Relaxed crystal structures

Y2Se3 (Pnma), relaxed in r2SCAN+rVV10:
{"group": "Pnma", "cell": {"a": 11.095, "b": 4.006, "c": 10.949}, "sites": [["Y", "4c", 0.9873, 0.25, 0.3124], ["Y", "4c", 0.3066, 0.25, 0.5024], ["Se", "4c", 0.0455, 0.25, 0.8741], ["Se", "4c", 0.8814, 0.25, 0.5557], ["Se", "4c", 0.2259, 0.25, 0.1958]]}

YInSe2 (R-3m), relaxed in r2SCAN:
{"group": "R-3m", "cell": {"a": 4.137, "c": 23.155}, "sites": [["Y", "3a", 0, 0, 0], ["In", "3b", 0, 0, 0.5], ["Se", "6c", 0, 0, 0.264]]}

LiYSe2 (P3m1), relaxed in r2SCAN+rVV10:
{"group": "P3m1", "cell": {"a": 4.066, "c": 33.162}, "sites": [["Y", "1a", 0, 0, 0], ["Se", "1b", "1/3", "2/3", 0.0464], ["Li", "1b", "1/3", "2/3", 0.1196], ["Se", "1c", "2/3", "1/3", 0.1577], ["Y", "1a", 0, 0, 0.2088], ["Se", "1b", "1/3", "2/3", 0.2552], ["Li", "1b", "1/3", "2/3", 0.3284], ["Se", "1c", "2/3", "1/3", 0.3665], ["Y", "1a", 0, 0, 0.4176], ["Se", "1b", "1/3", "2/3", 0.4649], ["Li", "1c", "2/3", "1/3", 0.5188], ["Se", "1a", 0, 0, 0.5608], ["Y", "1b", "1/3", "2/3", 0.6117], ["Se", "1c", "2/3", "1/3", 0.659], ["Li", "1a", 0, 0, 0.7129], ["Se", "1b", "1/3", "2/3", 0.7549], ["Y", "1c", "2/3", "1/3", 0.8058], ["Se", "1a", 0, 0, 0.8531], ["Li", "1b", "1/3", "2/3", 0.907], ["Se", "1c", "2/3", "1/3", 0.9491]]}

LiYSe2 (P3m1), relaxed in r2SCAN+rVV10:
{"group": "P3m1", "cell": {"a": 4.053, "c": 45.581}, "sites": [["Y", "1a", 0, 0, 0], ["Se", "1b", "1/3", "2/3", 0.0345], ["Li", "1b", "1/3", "2/3", 0.0867], ["Se", "1c", "2/3", "1/3", 0.1162], ["Y", "1a", 0, 0, 0.1527], ["Se", "1b", "1/3", "2/3", 0.188], ["Li", "1c", "2/3", "1/3", 0.2247], ["Se", "1a", 0, 0, 0.2575], ["Y", "1b", "1/3", "2/3", 0.2939], ["Se", "1c", "2/3", "1/3", 0.3292], ["Li", "1a", 0, 0, 0.3659], ["Se", "1b", "1/3", "2/3", 0.3988], ["Y", "1c", "2/3", "1/3", 0.4352], ["Se", "1a", 0, 0, 0.4704], ["Li", "1b", "1/3", "2/3", 0.5071], ["Se", "1c", "2/3", "1/3", 0.54], ["Y", "1a", 0, 0, 0.5763], ["Se", "1b", "1/3", "2/3", 0.6116], ["Li", "1c", "2/3", "1/3", 0.6483], ["Se", "1a", 0, 0, 0.6811], ["Y", "1b", "1/3", "2/3", 0.7175], ["Se", "1c", "2/3", "1/3", 0.7528], ["Li", "1a", 0, 0, 0.7895], ["Se", "1b", "1/3", "2/3", 0.8223], ["Y", "1c", "2/3", "1/3", 0.8587], ["Se", "1a", 0, 0, 0.894], ["Li", "1b", "1/3", "2/3", 0.9307], ["Se", "1c", "2/3", "1/3", 0.9636]]}

LiYSe2 (R-3m), no spin, relaxed in r2SCAN+rVV10:
{"group": "R-3m", "cell": {"a": 4.044, "c": 19.323}, "sites": [["Li", "3a", 0, 0, 0], ["Y", "3b", 0, 0, 0.5], ["Se", "6c", 0, 0, 0.2513]]}

LiYSe2 (R3m), relaxed in r2SCAN+rVV10:
{"group": "R3m", "cell": {"a": 4.082, "c": 142.065}, "sites": [["Y", "3a", 0, 0, 0], ["Y", "3a", 0, 0, 0.0485], ["Y", "3a", 0, 0, 0.0971], ["Y", "3a", 0, 0, 0.1456], ["Y", "3a", 0, 0, 0.1941], ["Y", "3a", 0, 0, 0.2427], ["Y", "3a", 0, 0, 0.6213], ["Li", "3a", 0, 0, 0.3613], ["Li", "3a", 0, 0, 0.4099], ["Li", "3a", 0, 0, 0.4584], ["Li", "3a", 0, 0, 0.5069], ["Li", "3a", 0, 0, 0.5555], ["Li", "3a", 0, 0, 0.9333], ["Li", "3a", 0, 0, 0.312], ["Se", "3a", 0, 0, 0.344], ["Se", "3a", 0, 0, 0.3925], ["Se", "3a", 0, 0, 0.4411], ["Se", "3a", 0, 0, 0.4896], ["Se", "3a", 0, 0, 0.5381], ["Se", "3a", 0, 0, 0.7031], ["Se", "3a", 0, 0, 0.7517], ["Se", "3a", 0, 0, 0.8002], ["Se", "3a", 0, 0, 0.8487], ["Se", "3a", 0, 0, 0.8973], ["Se", "3a", 0, 0, 0.5868], ["Se", "3a", 0, 0, 0.276], ["Se", "3a", 0, 0, 0.9655], ["Se", "3a", 0, 0, 0.6546]]}

LiYSe2 (P3m1), relaxed in r2SCAN+rVV10:
{"group": "P3m1", "cell": {"a": 4.094, "c": 6.876}, "sites": [["Y", "1a", 0, 0, 0], ["Se", "1b", "1/3", "2/3", 0.2173], ["Se", "1c", "2/3", "1/3", 0.7488], ["Li", "1b", "1/3", "2/3", 0.5794]]}

LiYSe2 (Cm), relaxed in r2SCAN:
{"group": "Cm", "cell": {"a": 13.313, "b": 4.059, "c": 24.506, "beta": 95.94}, "sites": [["Y", "2a", 0, 0, 0], ["Y", "2a", 0.287, 0, 0.0772], ["Li", "2a", 0.5853, 0, 0.1652], ["Y", "2a", 0.8592, 0, 0.2274], ["Li", "2a", 0.1401, 0, 0.3008], ["Li", "2a", 0.4235, 0, 0.3598], ["Y", "2a", 0.7016, 0, 0.4264], ["Li", "2a", -0.0096, 0, 0.4912], ["Y", "2a", 0.2772, 0, 0.5694], ["Li", "2a", 0.5613, 0, 0.6342], ["Y", "2a", 0.8483, 0, 0.7124], ["Li", "2a", 0.1337, 0, 0.7774], ["Y", "2a", 0.4222, 0, 0.8546], ["Li", "2a", 0.6995, 0, 0.9207], ["Se", "2a", 0.9288, 0, 0.1065], ["Se", "2a", 0.2166, 0, 0.1781], ["Se", "2a", 0.4986, 0, 0.2514], ["Se", "2a", 0.7784, 0, 0.324], ["Se", "2a", 0.0619, 0, 0.3952], ["Se", "2a", 0.3479, 0, 0.4663], ["Se", "2a", 0.6351, 0, 0.5371], ["Se", "2a", 0.9211, 0, 0.6097], ["Se", "2a", 0.2065, 0, 0.6797], ["Se", "2a", 0.493, 0, 0.7519], ["Se", "2a", 0.7793, 0, 0.8233], ["Se", "2a", 0.0654, 0, 0.8941], ["Se", "2a", 0.3573, 0, 0.9664], ["Se", "2a", 0.6457, 0, 0.0327]]}

LiYSe2 (Cm), relaxed in r2SCAN+rVV10:
{"group": "Cm", "cell": {"a": 13.171, "b": 4.043, "c": 24.244, "beta": 95.54}, "sites": [["Y", "2a", 0, 0, 0], ["Y", "2a", 0.2866, 0, 0.0808], ["Li", "2a", 0.5776, 0, 0.158], ["Li", "2a", 0.8506, 0, 0.2219], ["Y", "2a", 0.1284, 0, 0.2838], ["Li", "2a", 0.4193, 0, 0.3514], ["Y", "2a", 0.7042, 0, 0.4271], ["Li", "2a", 0.9897, 0, 0.496], ["Y", "2a", 0.2765, 0, 0.5698], ["Li", "2a", 0.5624, 0, 0.6389], ["Y", "2a", 0.849, 0, 0.7126], ["Li", "2a", 0.1355, 0, 0.7821], ["Y", "2a", 0.4238, 0, 0.8551], ["Li", "2a", 0.7047, 0, 0.924], ["Se", "2a", 0.9299, 0, 0.1056], ["Se", "2a", 0.2089, 0, 0.1793], ["Se", "2a", 0.4884, 0, 0.2496], ["Se", "2a", 0.7755, 0, 0.3217], ["Se", "2a", 0.0602, 0, 0.3932], ["Se", "2a", 0.3492, 0, 0.4645], ["Se", "2a", 0.6324, 0, 0.5361], ["Se", "2a", 0.9216, 0, 0.6073], ["Se", "2a", 0.205, 0, 0.6791], ["Se", "2a", 0.4945, 0, 0.7496], ["Se", "2a", 0.779, 0, 0.8222], ["Se", "2a", 0.0679, 0, 0.8919], ["Se", "2a", 0.3555, 0, 0.9654], ["Se", "2a", 0.6465, 0, 0.0317]]}
